Relaxed structures from a DFT study of these cases:
- HfCl4 adsorbed on a full inhibitor layer of pentanenitrile (bound by BuCN → C5H8N* + ½ H2; 2.7 per nm²) on bare W(110)
- the reaction HfCl4 → HfCl3* + Cl* at a full inhibitor layer of pentanenitrile (bound by BuCN → C5H8N* + ½ H2; 2.7 per nm²) on bare W(110)
- HfCl4 adsorbed on a full inhibitor layer of pentanenitrile (bound by BuCN → C5H8N* + ½ H2; 2.7 per nm²), less one molecule per cell, on bare W(110)

They can include metastable forms and reference structures, such as a clean host or a free molecule. Learned potentials proposed many of the starting structures, and made any amorphous part.

A slab (C20Cl4H32HfN4W84), relaxed in r2SCAN+rVV10 with the first 42 atoms held:
145
Lattice="12.9382 0 0 -5.9863 11.47 0 0 0 27.5" pbc="T T F"
W 3.862 0.273 6
W 11.586 0.819 6
W 6.373 1.365 6
W 1.159 1.912 6
W 8.883 2.458 6
W 3.669 3.004 6
W -1.545 3.55 6
W 6.179 4.096 6
W 0.965 4.643 6
W 8.69 5.189 6
W 3.476 5.735 6
W -1.738 6.281 6
W 5.986 6.827 6
W 0.772 7.374 6
W 8.497 7.92 6
W 3.283 8.466 6
W -1.931 9.012 6
W 5.793 9.558 6
W 0.579 10.104 6
W -4.635 10.651 6
W 3.09 11.197 6
W 0 0 8.235
W 7.724 0.546 8.235
W 2.51 1.092 8.235
W 10.235 1.639 8.235
W 5.021 2.185 8.235
W -0.193 2.731 8.235
W 7.531 3.277 8.235
W 2.317 3.823 8.235
W 10.042 4.37 8.235
W 4.828 4.916 8.235
W -0.386 5.462 8.235
W 7.338 6.008 8.235
W 2.124 6.554 8.235
W -3.09 7.101 8.235
W 4.635 7.647 8.235
W -0.579 8.193 8.235
W 7.145 8.739 8.235
W 1.931 9.285 8.235
W -3.283 9.832 8.235
W 4.441 10.378 8.235
W -0.772 10.924 8.235
W 6.368 1.357 10.435
W -1.759 6.267 10.427
W 5.806 9.538 10.434
W 3.865 0.273 10.486
W 11.596 0.815 10.485
W 1.155 1.918 10.51
W 8.88 2.472 10.481
W 3.675 3.009 10.465
W -1.545 3.542 10.491
W 6.182 4.089 10.463
W 0.94 4.642 10.458
W 8.694 5.192 10.468
W 3.473 5.738 10.514
W 5.982 6.831 10.486
W 0.779 7.388 10.476
W 8.509 7.915 10.473
W 3.284 8.484 10.48
W -1.918 9.014 10.485
W 0.597 10.127 10.494
W -4.639 10.63 10.454
W 3.081 11.185 10.486
W 2.482 1.07 12.598
W 10.204 1.653 12.629
W 5.049 2.228 12.626
W 7.542 3.294 12.6
W -0.433 5.48 12.585
W 7.362 5.973 12.623
W 2.15 6.652 12.623
W -3.027 7.082 12.647
W -0.553 8.231 12.587
W 7.161 8.801 12.635
W 4.532 10.321 12.593
W 0.006 0.034 12.749
W 7.662 0.578 12.676
W 2.321 3.846 12.715
W 4.839 4.944 12.735
W -3.245 9.806 12.715
W -0.862 10.917 12.743
W -0.164 2.72 12.759
W 10.054 4.369 12.82
W 4.644 7.582 12.799
W 1.916 9.338 12.791
N 3.363 2.357 13.902
N 1.29 5.333 13.86
N 8.109 7.311 13.893
C 9.576 0.032 14.068
C 4.001 3.553 14.211
C 0.481 4.268 14.239
C -4.079 8.427 14.194
N 2.297 10.927 14.343
H 5.743 0.224 14.45
H 10.394 2.036 14.537
H 5.016 8.526 14.455
H -0.393 2.177 14.68
C -0.16 1.064 14.775
C 5.018 6.177 14.833
C -2.27 10.524 14.769
H -3.132 11.181 14.91
C 10.203 1 15.02
H 6.029 5.789 15.016
C 10.382 4.573 15.065
Cl 1.041 8.39 15.112
H 10.578 3.509 15.242
C 5.03 7.647 15.227
C -1.063 11.345 15.187
H -1.128 6.243 15.271
H 1.926 1.465 15.374
H 8.279 4.222 15.529
C 11.555 0.603 15.593
H 4.659 0.835 15.636
H 3.035 5.793 15.601
H -1.674 8.601 15.591
C -3.811 8.737 15.646
C 4.13 3.942 15.664
C -0.04 4.41 15.666
C -1.332 5.256 15.709
H 5.613 10.99 15.722
C 1.007 1.039 15.769
H 9.495 1.324 15.788
C 4.057 5.454 15.791
H 8.767 5.889 15.756
H 4.164 7.888 15.839
H 5.945 7.924 15.758
C -2.44 9.364 15.762
C 9.107 4.859 15.862
H 5.091 3.575 16.048
H -4.581 9.428 16.01
H -0.54 10.76 15.954
H 1.204 0.011 16.084
H -0.248 3.441 16.126
H 3.341 3.458 16.251
H 0.733 4.902 16.267
H -3.885 7.829 16.252
Hf 1.757 10.503 16.376
H 11.627 1.036 16.601
H 0.754 1.593 16.682
H -1.544 5.444 16.771
H 4.308 5.742 16.82
H -2.291 9.737 16.782
H 9.264 4.663 16.932
Cl 7.316 1.278 16.99
Cl 3.771 10.003 17.407
Cl 0.307 9.59 18.039

A slab (C15Cl4H24HfN3W84), relaxed in r2SCAN+rVV10 with the first 42 atoms held:
131
Lattice="12.9382 0 0 -5.9863 11.47 0 0 0 25" pbc="T T F"
W 3.862 0.273 6
W 11.586 0.819 6
W 6.373 1.365 6
W 1.159 1.912 6
W 8.883 2.458 6
W 3.669 3.004 6
W -1.545 3.55 6
W 6.179 4.096 6
W 0.965 4.643 6
W 8.69 5.189 6
W 3.476 5.735 6
W -1.738 6.281 6
W 5.986 6.827 6
W 0.772 7.374 6
W 8.497 7.92 6
W 3.283 8.466 6
W -1.931 9.012 6
W 5.793 9.558 6
W 0.579 10.104 6
W -4.635 10.651 6
W 3.09 11.197 6
W 0 0 8.235
W 7.724 0.546 8.235
W 2.51 1.092 8.235
W 10.235 1.639 8.235
W 5.021 2.185 8.235
W -0.193 2.731 8.235
W 7.531 3.277 8.235
W 2.317 3.823 8.235
W 10.042 4.37 8.235
W 4.828 4.916 8.235
W -0.386 5.462 8.235
W 7.338 6.008 8.235
W 2.124 6.554 8.235
W -3.09 7.101 8.235
W 4.635 7.647 8.235
W -0.579 8.193 8.235
W 7.145 8.739 8.235
W 1.931 9.285 8.235
W -3.283 9.832 8.235
W 4.441 10.378 8.235
W -0.772 10.924 8.235
W 0.954 4.623 10.437
W 5.79 9.564 10.433
W 3.867 0.268 10.493
W 11.585 0.826 10.484
W 6.362 1.355 10.454
W 1.153 1.902 10.494
W 8.876 2.476 10.475
W 3.672 3.009 10.478
W -1.54 3.564 10.471
W 6.188 4.096 10.474
W 8.712 5.223 10.48
W 3.483 5.742 10.48
W -1.728 6.283 10.477
W 5.989 6.839 10.488
W 0.772 7.367 10.477
W 8.495 7.938 10.46
W 3.29 8.476 10.469
W -1.925 9.008 10.504
W 0.572 10.099 10.504
W -4.635 10.642 10.454
W 3.077 11.198 10.471
W 2.496 1.077 12.634
W 10.187 1.685 12.6
W 7.528 3.319 12.594
W 2.318 3.836 12.6
W -0.322 5.376 12.631
W 7.36 6.006 12.637
W 2.16 6.581 12.569
W 7.161 8.824 12.598
W 4.475 10.368 12.583
W -0.009 0.062 12.734
W 7.674 0.577 12.651
W 5.068 2.217 12.656
W -0.237 2.672 12.722
W 10.038 4.399 12.745
W 4.828 4.961 12.731
W -3.037 7.132 12.73
W 1.949 9.27 12.661
W -3.248 9.833 12.714
W -0.825 10.901 12.749
W 4.633 7.585 12.776
W -0.505 8.132 12.771
N 3.337 2.425 13.896
N 2.765 10.625 13.924
N 8.036 7.348 13.954
C 9.509 0.302 14.102
C 3.943 3.634 14.196
C -4.198 8.509 14.206
H 5.09 8.582 14.4
H 5.838 0.013 14.501
H -0.869 2.144 14.742
H 2.913 0.18 14.82
C -0.361 1.132 14.809
C 4.869 6.292 14.826
C -2.395 10.789 14.765
Cl 0.2 4.699 15.094
H 5.849 5.853 15.052
Hf -1.704 6.247 15.077
C 4.943 7.762 15.215
C -1.036 11.331 15.225
Cl 9.778 4.214 15.253
Cl 0.028 8.084 15.272
H 1.609 1.957 15.352
H 2.811 5.888 15.39
H 5.686 10.685 15.382
C 10.046 0.622 15.483
C 11.532 0.28 15.612
H 4.864 0.868 15.642
C 3.962 4.083 15.64
C -4.179 9.086 15.605
H 9.896 1.679 15.716
C 3.823 5.594 15.702
H 4.046 8.088 15.742
H -5.03 9.773 15.684
C 0.811 1.357 15.778
H 5.839 7.979 15.805
C -2.874 9.812 15.862
H -2.096 9.071 16.028
H -0.583 10.661 15.957
H 1.237 0.402 16.097
H 4.915 3.788 16.097
H 9.479 0.042 16.22
H 3.161 3.586 16.198
H -4.322 8.297 16.349
H 11.785 0.388 16.674
H 0.456 1.865 16.684
H 3.942 5.923 16.742
H -2.949 10.373 16.805
Cl -2.429 6.729 17.32

A slab (C15H24N3W84), relaxed in r2SCAN+rVV10 with the first 42 atoms held:
126
Lattice="12.9382 0 0 -5.9863 11.47 0 0 0 25" pbc="T T F"
W 3.862 0.273 6
W 11.586 0.819 6
W 6.373 1.365 6
W 1.159 1.912 6
W 8.883 2.458 6
W 3.669 3.004 6
W -1.545 3.55 6
W 6.179 4.096 6
W 0.965 4.643 6
W 8.69 5.189 6
W 3.476 5.735 6
W -1.738 6.281 6
W 5.986 6.827 6
W 0.772 7.374 6
W 8.497 7.92 6
W 3.283 8.466 6
W -1.931 9.012 6
W 5.793 9.558 6
W 0.579 10.104 6
W -4.635 10.651 6
W 3.09 11.197 6
W 0 0 8.235
W 7.724 0.546 8.235
W 2.51 1.092 8.235
W 10.235 1.639 8.235
W 5.021 2.185 8.235
W -0.193 2.731 8.235
W 7.531 3.277 8.235
W 2.317 3.823 8.235
W 10.042 4.37 8.235
W 4.828 4.916 8.235
W -0.386 5.462 8.235
W 7.338 6.008 8.235
W 2.124 6.554 8.235
W -3.09 7.101 8.235
W 4.635 7.647 8.235
W -0.579 8.193 8.235
W 7.145 8.739 8.235
W 1.931 9.285 8.235
W -3.283 9.832 8.235
W 4.441 10.378 8.235
W -0.772 10.924 8.235
W -1.725 6.274 10.446
W 3.866 0.272 10.493
W 11.591 0.816 10.485
W 6.36 1.352 10.456
W 1.147 1.912 10.499
W 8.868 2.464 10.462
W 3.675 3.011 10.474
W -1.547 3.553 10.463
W 6.181 4.094 10.47
W 0.947 4.633 10.462
W 8.703 5.207 10.469
W 3.477 5.742 10.497
W 5.987 6.836 10.496
W 0.783 7.381 10.475
W 8.506 7.935 10.477
W 3.294 8.475 10.482
W -1.916 9.015 10.496
W 5.806 9.553 10.458
W 0.589 10.116 10.485
W -4.632 10.639 10.464
W 3.088 11.194 10.469
W 7.683 0.575 12.639
W 2.483 1.092 12.613
W 10.185 1.69 12.601
W 5.059 2.215 12.646
W 7.543 3.322 12.6
W 10.051 4.364 12.623
W -0.398 5.429 12.599
W 7.37 5.985 12.643
W 2.107 6.585 12.615
W -3.02 7.085 12.642
W -0.531 8.184 12.621
W 4.473 10.366 12.602
W -0.017 0.067 12.748
W -0.238 2.715 12.729
W 2.272 3.862 12.656
W 4.815 4.951 12.739
W 7.167 8.803 12.655
W 1.935 9.281 12.685
W -3.245 9.835 12.736
W 4.628 7.573 12.791
W -0.827 10.872 12.794
N 3.329 2.386 13.909
N 8.116 7.327 13.924
N 2.765 10.635 13.958
C 9.503 0.319 14.087
C 3.93 3.602 14.198
C -4.008 8.406 14.212
H 5.856 0.238 14.425
H 5.076 8.561 14.426
C -0.303 1.096 14.813
H -0.58 2.206 14.794
C 4.843 6.269 14.84
C -2.04 10.421 14.832
H -2.911 11.051 15.038
H 5.824 5.829 15.061
C 4.917 7.738 15.235
C -0.813 11.221 15.238
H 1.814 1.481 15.306
C 10.033 0.804 15.422
H 2.788 5.836 15.397
H -1.454 8.389 15.353
H 9.924 1.895 15.473
C 3.96 4.047 15.645
C -3.577 8.599 15.65
H 5.627 10.817 15.591
C 11.497 0.437 15.663
C 0.927 1.025 15.735
C 3.803 5.557 15.713
C -2.163 9.159 15.692
H 4.916 0.661 15.789
H 5.805 7.954 15.837
H 4.015 8.064 15.753
H -0.105 10.614 15.802
H -4.833 11.449 15.963
H 4.92 3.76 16.092
H 9.414 0.388 16.227
H 3.167 3.538 16.204
H -3.644 7.641 16.176
H -4.261 9.297 16.15
H 11.701 0.685 16.714
H 0.724 1.524 16.693
H -1.905 9.398 16.732
H 3.919 5.883 16.756

A slab (C15Cl4H24HfN3W84), relaxed in r2SCAN+rVV10 with the first 42 atoms held:
131
Lattice="12.9382 0 0 -5.9863 11.47 0 0 0 25" pbc="T T F"
W 3.862 0.273 6
W 11.586 0.819 6
W 6.373 1.365 6
W 1.159 1.912 6
W 8.883 2.458 6
W 3.669 3.004 6
W -1.545 3.55 6
W 6.179 4.096 6
W 0.965 4.643 6
W 8.69 5.189 6
W 3.476 5.735 6
W -1.738 6.281 6
W 5.986 6.827 6
W 0.772 7.374 6
W 8.497 7.92 6
W 3.283 8.466 6
W -1.931 9.012 6
W 5.793 9.558 6
W 0.579 10.104 6
W -4.635 10.651 6
W 3.09 11.197 6
W 0 0 8.235
W 7.724 0.546 8.235
W 2.51 1.092 8.235
W 10.235 1.639 8.235
W 5.021 2.185 8.235
W -0.193 2.731 8.235
W 7.531 3.277 8.235
W 2.317 3.823 8.235
W 10.042 4.37 8.235
W 4.828 4.916 8.235
W -0.386 5.462 8.235
W 7.338 6.008 8.235
W 2.124 6.554 8.235
W -3.09 7.101 8.235
W 4.635 7.647 8.235
W -0.579 8.193 8.235
W 7.145 8.739 8.235
W 1.931 9.285 8.235
W -3.283 9.832 8.235
W 4.441 10.378 8.235
W -0.772 10.924 8.235
W 0.954 4.622 10.436
W 5.79 9.564 10.434
W 3.868 0.267 10.494
W 11.586 0.827 10.485
W 6.363 1.356 10.454
W 1.153 1.902 10.494
W 8.876 2.476 10.475
W 3.672 3.008 10.478
W -1.54 3.563 10.47
W 6.188 4.097 10.474
W 8.712 5.223 10.48
W 3.483 5.742 10.48
W -1.728 6.283 10.475
W 5.989 6.839 10.488
W 0.772 7.367 10.476
W 8.495 7.938 10.461
W 3.291 8.476 10.469
W -1.925 9.007 10.505
W 0.571 10.098 10.504
W -4.635 10.642 10.455
W 3.077 11.198 10.471
W 7.673 0.576 12.65
W 2.494 1.077 12.632
W 10.187 1.685 12.601
W 7.527 3.318 12.595
W 2.318 3.837 12.601
W -0.322 5.376 12.625
W 7.36 6.005 12.637
W 2.16 6.582 12.569
W 7.163 8.824 12.6
W 4.475 10.369 12.584
W -0.009 0.061 12.736
W 5.066 2.221 12.653
W -0.239 2.673 12.727
W 10.036 4.398 12.742
W 4.827 4.961 12.731
W -3.037 7.132 12.73
W 1.948 9.271 12.66
W -3.247 9.832 12.719
W 4.634 7.586 12.774
W -0.503 8.132 12.771
W -0.83 10.902 12.751
N 3.336 2.422 13.896
N 2.766 10.624 13.923
N 8.036 7.346 13.955
C 9.506 0.304 14.102
C 3.944 3.63 14.196
C -4.196 8.505 14.209
H 5.112 8.575 14.4
H 5.727 0.243 14.458
H -0.868 2.13 14.744
H 2.911 0.166 14.833
C -0.361 1.117 14.812
C 4.87 6.289 14.827
C -2.395 10.778 14.768
Cl 0.197 4.665 15.078
H 5.852 5.859 15.058
Hf -1.699 6.234 15.074
Cl 9.769 4.214 15.25
C 4.929 7.761 15.214
C -1.03 11.308 15.22
Cl 0.053 8.05 15.274
H 1.612 1.934 15.356
H 2.815 5.881 15.394
H 5.676 10.675 15.388
C 10.043 0.622 15.484
C 11.527 0.271 15.615
C 3.967 4.077 15.641
C -4.166 9.072 15.613
H 9.9 1.68 15.714
C 3.827 5.588 15.704
H 4.017 8.089 15.713
H -5.015 9.761 15.702
H 4.843 0.757 15.805
C 0.809 1.34 15.783
H 5.806 7.98 15.831
H -0.48 10.566 15.796
C -2.857 9.794 15.864
H -2.077 9.051 16.015
H 1.23 0.385 16.106
H 4.923 3.782 16.093
H 9.47 0.048 16.222
H 3.169 3.578 16.202
H -4.306 8.278 16.352
H 11.779 0.38 16.677
H 0.456 1.854 16.686
H 3.948 5.916 16.745
H -2.921 10.346 16.813
Cl -2.405 6.71 17.324
